Relaxed structures: Pnma CaSnO3(010) on I-42d CuGaS2(101)

2 cells of CaSnO3(010) on 2 of CuGaS2(101), with [001] along [010]; the film is strained by +3.2% and −3.7% in the plane and +0.5% along its normal. The learned potential PET-MAD placed the film on the substrate, for up to three pairs of terminations. DFT then relaxed up to 6 Å on each side of the interface, with the rest of the substrate held and the rest of the film rigid, and the same atoms of each slab alone.

The interface (20 Ca, 20 Cu, 20 Ga, 60 O, 40 S and 20 Sn atoms), relaxed in r2SCAN+rVV10:
180
Lattice="5.3055 0 0 0 11.7306 0 0 0 56" pbc="T T F"
S 3.659 1.563 6.756
S 1.006 7.428 6.756
Cu 5.232 0.267 7.31
Cu 2.58 6.132 7.31
Cu 5.001 2.854 7.962
Cu 2.348 8.719 7.962
S 4.074 4.95 8.262
S 1.421 10.816 8.262
Ga 2.738 0.956 8.713
Ga 0.085 6.821 8.713
S 1.361 2.685 9.418
S 4.013 8.55 9.418
Ga 2.645 4.486 10.008
Ga 5.298 10.351 10.008
S 3.971 0.38 10.592
S 1.318 6.245 10.592
Cu 0.001 2.138 11.169
Cu 2.654 8.004 11.169
S 3.982 3.899 11.769
S 1.329 9.764 11.769
Cu 0 5.665 12.36
Cu 2.653 11.53 12.36
S 1.326 1.565 12.95
S 3.979 7.43 12.95
Ga 2.653 3.332 13.543
Ga 0 9.197 13.543
S 1.324 5.098 14.135
S 3.977 10.964 14.135
Ga 0 0.999 14.726
Ga 2.653 6.865 14.726
S 3.979 2.767 15.32
S 1.326 8.632 15.32
Cu 0 4.532 15.909
Cu 2.653 10.397 15.909
S 1.329 0.433 16.501
S 3.982 6.298 16.501
Cu 2.653 2.199 17.092
Cu 0 8.065 17.092
S 1.326 3.964 17.682
S 3.979 9.83 17.682
Ga 2.653 5.732 18.275
Ga 0 11.597 18.275
S 3.977 1.633 18.867
S 1.324 7.498 18.867
Ga 0 3.399 19.458
Ga 2.653 9.264 19.458
S 3.979 5.166 20.052
S 1.326 11.032 20.052
Cu 2.653 1.066 20.641
Cu 0 6.931 20.641
S 1.329 2.832 21.233
S 3.982 8.698 21.233
Cu 2.653 4.599 21.824
Cu 0 10.464 21.824
S 3.979 0.499 22.413
S 1.326 6.364 22.413
Ga 0 2.266 23.007
Ga 2.653 8.131 23.007
S 3.977 4.032 23.599
S 1.324 9.898 23.599
Ga 2.617 11.692 24.139
Ga 0.03 5.779 24.212
S 1.385 1.769 24.752
S 3.946 7.506 24.818
Cu 5.263 9.282 25.314
Cu 2.8 3.481 25.527
S 4.004 11.11 25.826
S 1.307 5.211 26.015
Cu 5.275 1.189 26.399
Cu 2.709 6.943 26.694
S 1.32 8.735 27.06
S 4.04 2.787 27.347
Ga 2.607 10.546 27.5
Ga 5.235 4.706 27.852
S 1.133 0.379 28.171
S 4.12 6.595 28.61
Ga 2.11 2.155 29.008
S 1.946 4.38 28.954
Ga 0.114 8.472 28.952
S 3.842 10.134 29.298
O 0.96 8.134 30.587
O 1.321 2.098 30.815
O 0.624 10.908 31.21
O 0.382 5.013 31.342
Sn 2.294 9.848 31.39
Sn 5.013 0.971 31.482
Sn 2.133 4.038 31.458
Sn 4.831 6.801 31.458
O 3.817 2.642 31.744
O 3.698 8.44 31.923
O 3.203 5.657 31.995
O 3.401 11.509 31.965
O 0.229 0.826 33.432
Ca 2.454 1.35 33.403
O 1.707 3.609 33.41
Ca 4.775 4.288 33.386
O 0.148 6.73 33.415
O 1.744 9.526 33.382
Ca 4.845 10.122 33.366
Ca 2.373 7.228 33.527
O 3.909 2.733 34.943
O 3.305 5.664 34.983
O 3.932 8.631 34.986
O 3.313 11.551 34.961
Sn 4.949 0.986 35.395
Sn 2.275 3.901 35.391
Sn 4.937 6.857 35.396
Sn 2.291 9.794 35.377
O 0.648 5.09 35.795
O 1.286 8.015 35.809
O 0.655 10.953 35.808
O 1.261 2.164 35.857
Ca 2.182 0.616 37.362
O 4.398 1.208 37.362
Ca 5.043 3.549 37.362
O 2.826 4.14 37.362
Ca 2.182 6.481 37.362
O 4.398 7.074 37.362
Ca 5.043 9.414 37.362
O 2.826 10.005 37.362
O 1.271 2.15 38.916
O 0.647 5.082 38.917
O 1.271 8.015 38.916
O 0.647 10.947 38.917
Sn 4.938 0.981 39.344
Sn 2.286 3.913 39.344
Sn 4.938 6.846 39.344
Sn 2.286 9.778 39.344
O 3.924 2.745 39.773
O 3.3 5.679 39.77
O 3.924 8.61 39.773
O 3.3 11.544 39.77
O 0.174 0.753 41.325
Ca 2.387 1.345 41.326
O 1.745 3.685 41.326
Ca 4.837 4.278 41.326
O 0.174 6.618 41.325
Ca 2.387 7.21 41.326
O 1.745 9.55 41.326
Ca 4.837 10.143 41.326
O 3.925 2.746 42.879
O 3.301 5.677 42.878
O 3.925 8.611 42.879
O 3.301 11.542 42.878
Sn 4.938 0.982 43.307
Sn 2.286 3.913 43.307
Sn 4.938 6.847 43.307
Sn 2.286 9.779 43.307
O 1.272 2.149 43.735
O 0.648 5.083 43.737
O 1.272 8.015 43.735
O 0.648 10.948 43.737
Ca 2.182 0.597 45.27
O 4.39 1.216 45.282
Ca 5.041 3.531 45.27
O 2.833 4.148 45.283
Ca 2.182 6.463 45.27
O 4.39 7.082 45.282
Ca 5.041 9.396 45.27
O 2.833 10.013 45.283
O 1.313 2.116 46.831
O 0.606 5.048 46.831
O 1.313 7.982 46.831
O 0.606 10.914 46.831
Sn 4.926 0.996 47.262
Sn 2.299 3.928 47.262
Sn 4.926 6.862 47.262
Sn 2.299 9.794 47.262
O 3.97 2.788 47.661
O 3.254 5.721 47.66
O 3.97 8.654 47.661
O 3.254 11.586 47.66
Ca 2.22 1.424 49.041
Ca 5.006 4.357 49.041
Ca 2.22 7.289 49.041
Ca 5.006 10.222 49.041
O 0.086 0.749 49.223
O 1.832 3.681 49.222
O 0.086 6.614 49.223
O 1.832 9.546 49.222

The strained slab of Pnma CaSnO3(010) alone (20 Ca, 60 O and 20 Sn atoms), relaxed in r2SCAN+rVV10:
100
Lattice="5.3055 0 0 0 11.7306 0 0 0 32" pbc="T T F"
O 1.332 2.138 6.915
O 0.62 5.07 6.915
O 1.332 8.003 6.915
O 0.62 10.936 6.915
Sn 5.051 1.005 7.343
Sn 2.207 3.938 7.343
Sn 5.051 6.871 7.343
Sn 2.207 9.803 7.343
O 3.851 2.669 7.69
O 3.407 5.602 7.69
O 3.851 8.534 7.69
O 3.407 11.467 7.69
Ca 2.439 1.344 9.227
Ca 4.819 4.277 9.227
Ca 2.439 7.209 9.227
Ca 4.819 10.142 9.227
O 0.212 0.752 9.301
O 1.74 3.685 9.301
O 0.212 6.618 9.301
O 1.74 9.55 9.301
O 3.934 2.734 10.803
O 3.324 5.666 10.804
O 3.934 8.599 10.803
O 3.324 11.532 10.804
Sn 4.957 0.976 11.265
Sn 2.301 3.909 11.265
Sn 4.957 6.842 11.265
Sn 2.301 9.774 11.265
O 1.281 2.156 11.705
O 0.672 5.089 11.706
O 1.281 8.021 11.705
O 0.672 10.954 11.706
Ca 2.198 0.613 13.235
O 4.415 1.206 13.235
Ca 5.06 3.546 13.235
O 2.843 4.137 13.235
Ca 2.198 6.478 13.235
O 4.415 7.071 13.235
Ca 5.06 9.411 13.235
O 2.843 10.002 13.235
O 1.287 2.147 14.789
O 0.664 5.079 14.79
O 1.287 8.012 14.789
O 0.664 10.944 14.79
Sn 4.955 0.978 15.217
Sn 2.303 3.91 15.217
Sn 4.955 6.843 15.217
Sn 2.303 9.775 15.217
O 3.94 2.742 15.646
O 3.316 5.676 15.643
O 3.94 8.607 15.646
O 3.316 11.541 15.643
O 0.19 0.75 17.198
Ca 2.403 1.342 17.199
O 1.761 3.682 17.199
Ca 4.853 4.275 17.199
O 0.19 6.615 17.198
Ca 2.403 7.208 17.199
O 1.761 9.548 17.199
Ca 4.853 10.141 17.199
O 3.942 2.743 18.752
O 3.318 5.674 18.751
O 3.942 8.609 18.752
O 3.318 11.539 18.751
Sn 4.955 0.979 19.18
Sn 2.303 3.911 19.18
Sn 4.955 6.844 19.18
Sn 2.303 9.776 19.18
O 1.289 2.147 19.608
O 0.665 5.08 19.61
O 1.289 8.012 19.608
O 0.665 10.945 19.61
Ca 2.199 0.595 21.143
Ca 5.058 3.528 21.143
Ca 2.199 6.46 21.143
Ca 5.058 9.393 21.143
O 4.407 1.214 21.155
O 2.85 4.145 21.156
O 4.407 7.079 21.155
O 2.85 10.01 21.156
O 1.329 2.113 22.704
O 0.623 5.046 22.705
O 1.329 7.979 22.704
O 0.623 10.911 22.705
Sn 4.942 0.994 23.135
Sn 2.315 3.925 23.135
Sn 4.942 6.859 23.135
Sn 2.315 9.791 23.135
O 3.986 2.785 23.535
O 3.271 5.718 23.533
O 3.986 8.651 23.535
O 3.271 11.584 23.533
Ca 2.237 1.421 24.914
Ca 5.023 4.354 24.913
Ca 2.237 7.287 24.914
Ca 5.023 10.219 24.913
O 0.102 0.746 25.096
O 1.848 3.678 25.095
O 0.102 6.611 25.096
O 1.848 9.543 25.095

The interface (20 Ca, 20 Cu, 20 Ga, 60 O, 40 S and 20 Sn atoms), relaxed in r2SCAN+rVV10:
180
Lattice="5.3055 0 0 0 11.7306 0 0 0 57.6" pbc="T T F"
S 3.659 1.563 7.299
S 1.006 7.428 7.299
Cu 5.232 0.267 7.854
Cu 2.58 6.132 7.854
Cu 5.001 2.854 8.506
Cu 2.348 8.719 8.506
S 4.074 4.95 8.806
S 1.421 10.816 8.806
Ga 2.738 0.956 9.257
Ga 0.085 6.821 9.257
S 1.361 2.685 9.962
S 4.013 8.55 9.962
Ga 2.645 4.486 10.552
Ga 5.298 10.351 10.552
S 3.971 0.38 11.136
S 1.318 6.245 11.136
Cu 0.001 2.138 11.713
Cu 2.654 8.004 11.713
S 3.982 3.899 12.313
S 1.329 9.764 12.313
Cu 0 5.665 12.904
Cu 2.653 11.53 12.904
S 1.326 1.565 13.493
S 3.979 7.43 13.493
Ga 2.653 3.332 14.087
Ga 0 9.197 14.087
S 1.324 5.098 14.679
S 3.977 10.964 14.679
Ga 0 0.999 15.27
Ga 2.653 6.865 15.27
S 3.979 2.767 15.864
S 1.326 8.632 15.864
Cu 0 4.532 16.453
Cu 2.653 10.397 16.453
S 1.329 0.433 17.045
S 3.982 6.298 17.045
Cu 2.653 2.199 17.636
Cu 0 8.065 17.636
S 1.326 3.964 18.225
S 3.979 9.83 18.225
Ga 2.653 5.732 18.819
Ga 0 11.597 18.819
S 3.977 1.633 19.41
S 1.324 7.498 19.41
Ga 0 3.399 20.002
Ga 2.653 9.264 20.002
S 3.979 5.166 20.596
S 1.326 11.032 20.596
Cu 2.653 1.066 21.185
Cu 0 6.931 21.185
S 1.329 2.832 21.776
S 3.982 8.698 21.776
Cu 2.653 4.599 22.368
Cu 0 10.464 22.368
S 3.979 0.499 22.957
S 1.326 6.364 22.957
Ga 0 2.266 23.551
Ga 2.653 8.131 23.551
S 3.977 4.032 24.142
S 1.324 9.898 24.142
Ga 0.041 5.758 24.734
Ga 2.641 11.693 24.723
S 4.011 7.533 25.288
S 1.318 1.708 25.359
Cu 5.272 9.335 25.934
Cu 2.722 3.423 26.002
S 1.346 5.205 26.513
S 3.991 11.16 26.464
Cu 2.776 6.912 27.122
Cu 0.074 1.138 27.223
S 1.492 8.751 27.525
S 3.981 2.842 27.838
Ga 2.603 10.683 28.239
Ga 0.008 4.63 28.293
Ga 4.842 8.317 28.486
S 3.968 6.353 28.979
S 1.345 0.597 29.089
S 4.161 9.996 29.689
Ga 2.67 2.393 29.753
S 1.343 4.2 30.027
O 3.164 2.107 31.489
Ca 2.444 5.983 32.094
Ca 2.508 11.651 32.105
Ca 5.121 3.051 32.157
O 4.523 5.255 32.154
O 2.875 8.208 32.152
O 4.658 11.091 32.189
Ca 5.006 8.85 32.257
O 0.929 1.41 33.446
O 1.488 4.312 33.555
O 0.75 7.282 33.671
O 1.536 10.258 33.73
Sn 5.079 5.506 34.036
Sn 2.429 2.573 34.101
Sn 2.435 8.42 34.086
Sn 5.156 11.374 34.065
O 4.131 3.627 34.432
O 3.503 0.863 34.457
O 3.427 6.64 34.569
O 4.127 9.579 34.552
O 1.871 2.813 36.041
O 0.324 5.673 36.024
Ca 4.982 8.025 36.041
Ca 2.57 10.963 36
O 0.362 11.66 36.033
Ca 4.971 2.192 36.089
Ca 2.535 5.139 36.063
O 1.874 8.662 36.057
O 3.449 0.802 37.586
O 4.072 3.735 37.585
O 3.449 6.668 37.586
O 4.072 9.601 37.585
Sn 2.434 2.567 38.013
Sn 5.088 5.498 38.013
Sn 2.434 8.432 38.013
Sn 5.088 11.364 38.013
O 0.796 1.399 38.438
O 1.42 4.33 38.442
O 0.796 7.264 38.438
O 1.42 10.196 38.442
O 2.975 2.339 39.994
Ca 5.189 2.931 39.994
O 4.546 5.271 39.994
Ca 2.333 5.864 39.995
O 2.975 8.204 39.994
Ca 5.189 8.796 39.994
O 4.546 11.136 39.994
Ca 2.333 11.729 39.995
O 0.798 1.397 41.547
O 1.422 4.332 41.548
O 0.798 7.263 41.547
O 1.422 10.197 41.548
Sn 2.434 2.567 41.976
Sn 5.088 5.499 41.976
Sn 2.434 8.433 41.976
Sn 5.088 11.364 41.976
O 3.45 0.803 42.406
O 4.074 3.735 42.404
O 3.45 6.668 42.406
O 4.074 9.6 42.404
Ca 4.984 2.201 43.958
O 1.894 2.794 43.958
Ca 2.539 5.134 43.958
O 0.322 5.725 43.959
Ca 4.984 8.066 43.958
O 1.894 8.659 43.958
Ca 2.539 11 43.958
O 0.322 11.591 43.959
O 3.449 0.802 45.513
O 4.072 3.735 45.512
O 3.449 6.668 45.513
O 4.072 9.601 45.512
Sn 2.436 2.564 45.936
Sn 5.087 5.497 45.936
Sn 2.436 8.43 45.936
Sn 5.087 11.362 45.936
O 0.797 1.395 46.385
O 1.419 4.328 46.387
O 0.797 7.261 46.385
O 1.419 10.193 46.387
O 2.99 2.34 47.901
O 4.533 5.274 47.903
O 2.99 8.205 47.901
O 4.533 11.139 47.903
Ca 5.214 2.931 47.971
Ca 2.307 5.863 47.971
Ca 5.214 8.796 47.971
Ca 2.307 11.728 47.971
O 0.878 1.332 49.506
O 1.34 4.265 49.507
O 0.878 7.197 49.506
O 1.34 10.131 49.507
Sn 2.527 2.594 49.866
Sn 4.996 5.527 49.868
Sn 2.527 8.459 49.866
Sn 4.996 11.392 49.868
O 3.397 0.787 50.294
O 4.125 3.72 50.292
O 3.397 6.653 50.294
O 4.125 9.586 50.292

The strained slab of Pnma CaSnO3(010) alone (20 Ca, 60 O and 20 Sn atoms), relaxed in r2SCAN+rVV10:
100
Lattice="5.3055 0 0 0 11.7306 0 0 0 32" pbc="T T F"
O 2.908 2.325 6.91
O 4.628 5.258 6.91
O 2.908 8.191 6.91
O 4.628 11.123 6.91
Ca 2.51 0.083 7.095
Ca 5.026 3.016 7.095
Ca 2.51 5.949 7.095
Ca 5.026 8.881 7.095
O 0.761 1.439 8.461
O 1.469 4.372 8.46
O 0.761 7.304 8.461
O 1.469 10.237 8.46
Sn 2.43 2.582 8.863
Sn 5.106 5.515 8.863
Sn 2.43 8.448 8.863
Sn 5.106 11.38 8.863
O 3.418 0.771 9.301
O 4.118 3.703 9.301
O 3.418 6.636 9.301
O 4.118 9.569 9.301
O 1.892 2.804 10.844
O 0.338 5.735 10.844
O 1.892 8.669 10.844
O 0.338 11.601 10.844
Ca 4.99 2.18 10.856
Ca 2.546 5.113 10.856
Ca 4.99 8.045 10.856
Ca 2.546 10.978 10.856
O 3.455 0.802 12.39
O 4.079 3.735 12.389
O 3.455 6.667 12.39
O 4.079 9.6 12.389
Sn 2.441 2.566 12.817
Sn 5.095 5.498 12.817
Sn 2.441 8.432 12.817
Sn 5.095 11.364 12.817
O 0.802 1.399 13.242
O 1.426 4.33 13.245
O 0.802 7.264 13.242
O 1.426 10.196 13.245
O 2.982 2.338 14.798
Ca 5.195 2.931 14.798
O 4.553 5.271 14.798
Ca 2.34 5.864 14.799
O 2.982 8.204 14.798
Ca 5.195 8.796 14.798
O 4.553 11.136 14.798
Ca 2.34 11.729 14.799
O 0.804 1.397 16.35
O 1.428 4.332 16.352
O 0.804 7.262 16.35
O 1.428 10.197 16.352
Sn 2.441 2.567 16.78
Sn 5.095 5.499 16.78
Sn 2.441 8.432 16.78
Sn 5.095 11.364 16.78
O 3.456 0.803 17.21
O 4.08 3.735 17.207
O 3.456 6.668 17.21
O 4.08 9.6 17.207
Ca 4.99 2.201 18.762
O 1.901 2.794 18.762
Ca 2.546 5.134 18.762
O 0.329 5.725 18.762
Ca 4.99 8.066 18.762
O 1.901 8.659 18.762
Ca 2.546 11 18.762
O 0.329 11.591 18.762
O 3.455 0.802 20.317
O 4.079 3.735 20.316
O 3.455 6.667 20.317
O 4.079 9.6 20.316
Sn 2.442 2.564 20.74
Sn 5.093 5.497 20.74
Sn 2.442 8.43 20.74
Sn 5.093 11.362 20.74
O 0.803 1.395 21.189
O 1.426 4.327 21.191
O 0.803 7.261 21.189
O 1.426 10.193 21.191
O 2.996 2.339 22.705
O 4.539 5.274 22.707
O 2.996 8.205 22.705
O 4.539 11.139 22.707
Ca 5.22 2.931 22.774
Ca 2.314 5.863 22.775
Ca 5.22 8.796 22.774
Ca 2.314 11.728 22.775
O 0.885 1.332 24.31
O 1.347 4.265 24.311
O 0.885 7.197 24.31
O 1.347 10.13 24.311
Sn 2.534 2.594 24.67
Sn 5.003 5.527 24.672
Sn 2.534 8.459 24.67
Sn 5.003 11.392 24.672
O 3.404 0.787 25.098
O 4.131 3.72 25.096
O 3.404 6.652 25.098
O 4.131 9.586 25.096

The interface (20 Ca, 20 Cu, 20 Ga, 60 O, 40 S and 20 Sn atoms), relaxed in r2SCAN+rVV10:
180
Lattice="5.3055 0 0 0 11.7306 0 0 0 56" pbc="T T F"
S 3.98 5.031 6.576
S 1.327 10.896 6.576
S 1.266 2.735 7.563
S 3.919 8.601 7.563
Ga 2.272 0.771 7.701
Ga 4.925 6.636 7.701
Ga 2.645 4.394 8.255
Ga 5.298 10.259 8.255
S 4.054 0.371 8.984
S 1.401 6.236 8.984
Cu 0.099 2.175 9.444
Cu 2.752 8.04 9.444
S 3.967 3.873 10.085
S 1.314 9.738 10.085
Cu 5.272 5.646 10.666
Cu 2.62 11.511 10.666
S 1.327 1.569 11.278
S 3.98 7.435 11.278
Ga 2.653 3.332 11.868
Ga 0 9.197 11.868
S 1.324 5.098 12.459
S 3.977 10.964 12.459
Ga 0 0.999 13.05
Ga 2.653 6.865 13.05
S 3.979 2.767 13.644
S 1.326 8.632 13.644
Cu 0 4.532 14.233
Cu 2.653 10.397 14.233
S 1.329 0.433 14.825
S 3.982 6.298 14.825
Cu 2.653 2.199 15.416
Cu 0 8.065 15.416
S 1.326 3.964 16.006
S 3.979 9.83 16.006
Ga 2.653 5.732 16.599
Ga 0 11.597 16.599
S 3.977 1.633 17.191
S 1.324 7.498 17.191
Ga 0 3.399 17.782
Ga 2.653 9.264 17.782
S 3.979 5.166 18.376
S 1.326 11.032 18.376
Cu 2.653 1.066 18.965
Cu 0 6.931 18.965
S 1.329 2.832 19.557
S 3.982 8.698 19.557
Cu 2.653 4.599 20.148
Cu 0 10.464 20.148
S 3.979 0.499 20.738
S 1.326 6.364 20.738
Ga 0 2.266 21.331
Ga 2.653 8.131 21.331
S 3.977 4.032 21.923
S 1.324 9.898 21.923
Ga 0 5.798 22.514
Ga 2.653 11.664 22.514
S 1.326 1.701 23.108
S 3.979 7.566 23.108
Cu 2.653 3.466 23.697
Cu 0 9.331 23.697
S 1.319 5.222 24.279
S 3.992 11.11 24.304
Cu 2.593 7.017 24.83
Cu 0.058 1.12 24.934
S 4.012 2.889 25.455
S 1.305 8.798 25.459
Ga 0.006 4.66 26.074
Ga 2.646 10.535 26.067
S 3.949 6.44 26.554
S 1.411 0.61 26.72
Ga 5.284 8.175 27.219
Ga 2.781 2.403 27.32
S 1.444 4.186 27.81
S 3.904 9.935 27.899
Cu 5.059 0.091 28.105
Cu 2.394 6.24 28.096
S 4.173 1.895 29.068
S 0.862 7.465 29.088
Cu 2.437 9.04 29.26
Cu 0.687 3.039 29.573
O 1.812 3.225 31.156
O 2.038 9.179 31.228
O 2.54 0.26 31.258
O 2.643 6.112 31.283
Sn 3.475 2.062 31.542
Sn 0.971 5.066 31.668
Sn 3.555 7.911 31.673
Sn 0.965 10.906 31.695
O 4.63 3.77 32.004
O 4.728 9.584 32.034
O 5.09 0.802 32.058
O 5.154 6.699 32.132
Ca 0.744 2.423 33.532
Ca 3.665 11.242 33.535
O 2.991 1.878 33.557
O 1.459 4.742 33.607
Ca 3.674 5.337 33.566
O 3.002 7.706 33.613
Ca 0.796 8.304 33.635
O 1.464 10.618 33.636
O 5.169 0.89 35.116
O 4.566 3.821 35.127
O 5.187 6.754 35.15
O 4.556 9.691 35.129
Sn 3.535 2.066 35.555
Sn 0.895 4.987 35.578
Sn 3.546 7.925 35.582
Sn 0.885 10.866 35.582
O 2.519 0.313 36.003
O 1.912 3.238 36.015
O 2.528 6.165 36.003
O 1.901 9.093 36.005
Ca 0.993 1.697 37.545
O 4.081 2.288 37.545
Ca 3.437 4.629 37.544
O 0.348 5.222 37.545
Ca 0.993 7.562 37.545
O 4.081 8.153 37.545
Ca 3.437 10.494 37.544
O 0.348 11.087 37.545
O 2.526 0.297 39.099
O 1.902 3.23 39.1
O 2.526 6.163 39.099
O 1.902 9.095 39.1
Sn 3.542 2.061 39.527
Sn 0.888 4.994 39.527
Sn 3.542 7.926 39.527
Sn 0.888 10.859 39.527
O 5.179 0.893 39.956
O 4.555 3.826 39.952
O 5.179 6.758 39.956
O 4.555 9.692 39.952
O 3 1.833 41.508
Ca 0.787 2.426 41.509
O 1.429 4.766 41.508
Ca 3.642 5.358 41.508
O 3 7.698 41.508
Ca 0.787 8.291 41.509
O 1.429 10.632 41.508
Ca 3.642 11.224 41.508
O 5.181 0.894 43.062
O 4.557 3.825 43.06
O 5.181 6.759 43.062
O 4.557 9.69 43.06
Sn 3.542 2.061 43.49
Sn 0.888 4.995 43.49
Sn 3.542 7.927 43.49
Sn 0.888 10.86 43.49
O 2.527 0.297 43.917
O 1.904 3.231 43.92
O 2.527 6.163 43.917
O 1.904 9.096 43.92
Ca 0.991 1.679 45.453
O 4.089 2.296 45.466
Ca 3.438 4.611 45.453
O 0.34 5.23 45.464
Ca 0.991 7.544 45.453
O 4.089 8.161 45.466
Ca 3.438 10.476 45.453
O 0.34 11.095 45.464
O 2.568 0.264 47.013
O 1.861 3.196 47.014
O 2.568 6.13 47.013
O 1.861 9.062 47.014
Sn 3.554 2.076 47.444
Sn 0.876 5.01 47.444
Sn 3.554 7.942 47.444
Sn 0.876 10.875 47.444
O 5.225 0.936 47.844
O 4.51 3.869 47.842
O 5.225 6.801 47.844
O 4.51 9.734 47.842
Ca 0.956 2.505 49.223
Ca 3.476 5.437 49.224
Ca 0.956 8.37 49.223
Ca 3.476 11.303 49.224
O 3.087 1.829 49.404
O 1.341 4.762 49.405
O 3.087 7.694 49.404
O 1.341 10.627 49.405
